Relaxed surfaces of TiVC2 (R-3m)

Miller indices refer to the conventional cell with roughly a = 3.0 Å, c = 14.7 Å. A slab's termination, or an adsorbate's site, needn't be the most stable one. Unless it was free, the lattice is the bulk crystal's, which may come from another functional.

A (10-14) slab with O added as an adsorbate (16 C, 1 O, 8 Ti and 8 V atoms), relaxed in r2SCAN with the first 16 atoms held:
33
Lattice="5.9772 0 0 0 5.9891 0 0 0 21.0986" pbc="T T F"
C 0 3.07 6.083
C 2.989 3.07 6.083
C 0 5.963 6.1
C 2.989 5.963 6.1
Ti 1.494 1.513 6.182
Ti 4.483 1.513 6.182
V 1.494 4.52 6.283
V 4.483 4.52 6.283
C 1.494 1.478 8.24
C 4.483 1.478 8.24
C 1.494 4.536 8.192
C 4.483 4.536 8.192
V 0 0.043 8.286
V 2.989 0.043 8.286
Ti 0 2.982 8.276
Ti 2.989 2.982 8.276
V 1.494 1.468 10.319
V 4.483 1.474 10.295
Ti 1.494 4.535 10.343
Ti 4.483 4.53 10.317
C 2.993 0.033 10.363
C 5.973 0.033 10.363
C 2.99 2.971 10.388
C 5.976 2.971 10.388
V 3.032 2.924 12.28
V 5.934 2.924 12.28
C 1.494 1.57 12.431
C 4.483 1.506 12.498
C 4.483 4.396 12.532
Ti 0.002 5.987 12.455
Ti 2.987 5.987 12.455
C 1.494 4.365 12.627
O 1.494 5.19 13.703

A (10-14) slab with O added as an adsorbate (16 C, 1 O, 8 Ti and 8 V atoms), relaxed in r2SCAN with the first 16 atoms held:
33
Lattice="5.9772 0 0 0 5.9891 0 0 0 21.0986" pbc="T T F"
C 0 3.07 6.083
C 2.989 3.07 6.083
C 0 5.963 6.1
C 2.989 5.963 6.1
Ti 1.494 1.513 6.182
Ti 4.483 1.513 6.182
V 1.494 4.52 6.283
V 4.483 4.52 6.283
C 1.494 1.478 8.24
C 4.483 1.478 8.24
C 1.494 4.536 8.192
C 4.483 4.536 8.192
V 0 0.043 8.286
V 2.989 0.043 8.286
Ti 0 2.982 8.276
Ti 2.989 2.982 8.276
V 1.494 1.464 10.293
V 4.483 1.467 10.318
Ti 1.494 4.528 10.328
Ti 4.483 4.524 10.306
C 2.99 0.044 10.364
C 5.976 0.044 10.364
C 0.003 2.966 10.393
C 2.986 2.966 10.393
V 3.006 3.024 12.294
V 5.96 3.024 12.294
C 1.494 4.375 12.447
C 4.483 1.547 12.518
C 4.483 4.463 12.52
Ti 3.011 5.985 12.457
Ti 5.955 5.985 12.457
C 1.494 1.636 12.714
O 1.495 0.702 13.687

A (10-14) slab (16 C, 8 Ti and 8 V atoms), relaxed in HSE06+D4 with the first 16 atoms held:
32
Lattice="5.9772 0 0 0 5.9891 0 0 0 21.0986" pbc="T T F"
C 0 3.07 6.083
C 2.989 3.07 6.083
C 0 5.963 6.1
C 2.989 5.963 6.1
Ti 1.494 1.513 6.182
Ti 4.483 1.513 6.182
V 1.494 4.52 6.283
V 4.483 4.52 6.283
C 1.494 1.478 8.24
C 4.483 1.478 8.24
C 1.494 4.536 8.192
C 4.483 4.536 8.192
V 0 0.043 8.286
V 2.989 0.043 8.286
Ti 0 2.982 8.276
Ti 2.989 2.982 8.276
C 0 0.03 10.323
C 2.989 0.03 10.323
V 1.494 1.458 10.27
V 4.483 1.458 10.27
Ti 1.494 4.525 10.291
Ti 4.483 4.525 10.291
C 0 2.962 10.378
C 2.989 2.962 10.378
V 0 2.973 12.253
V 2.989 2.973 12.253
Ti 0 -0.001 12.355
Ti 2.989 -0.001 12.355
C 1.494 1.537 12.436
C 4.483 1.537 12.436
C 1.494 4.423 12.445
C 4.483 4.423 12.445

A (10-14) slab with O added as an adsorbate (16 C, 1 O, 8 Ti and 8 V atoms), relaxed in HSE06+D4 with the first 16 atoms held:
33
Lattice="5.9772 0 0 0 5.9891 0 0 0 21.0986" pbc="T T F"
C 0 3.07 6.083
C 2.989 3.07 6.083
C 0 5.963 6.1
C 2.989 5.963 6.1
Ti 1.494 1.513 6.182
Ti 4.483 1.513 6.182
V 1.494 4.52 6.283
V 4.483 4.52 6.283
C 1.494 1.478 8.24
C 4.483 1.478 8.24
C 1.494 4.536 8.192
C 4.483 4.536 8.192
V 0 0.043 8.286
V 2.989 0.043 8.286
Ti 0 2.982 8.276
Ti 2.989 2.982 8.276
C 0 0.024 10.327
C 2.989 0.024 10.327
V 1.494 1.45 10.272
V 4.483 1.474 10.259
Ti 1.494 4.523 10.323
Ti 4.483 4.532 10.285
C 2.991 2.961 10.355
C 5.975 2.961 10.355
V 3.037 2.901 12.217
V 5.929 2.901 12.217
C 4.483 1.495 12.434
C 1.494 1.558 12.371
Ti 0.011 5.975 12.388
Ti 2.978 5.975 12.388
C 1.494 4.369 12.521
C 4.483 4.37 12.46
O 1.494 5.161 13.62
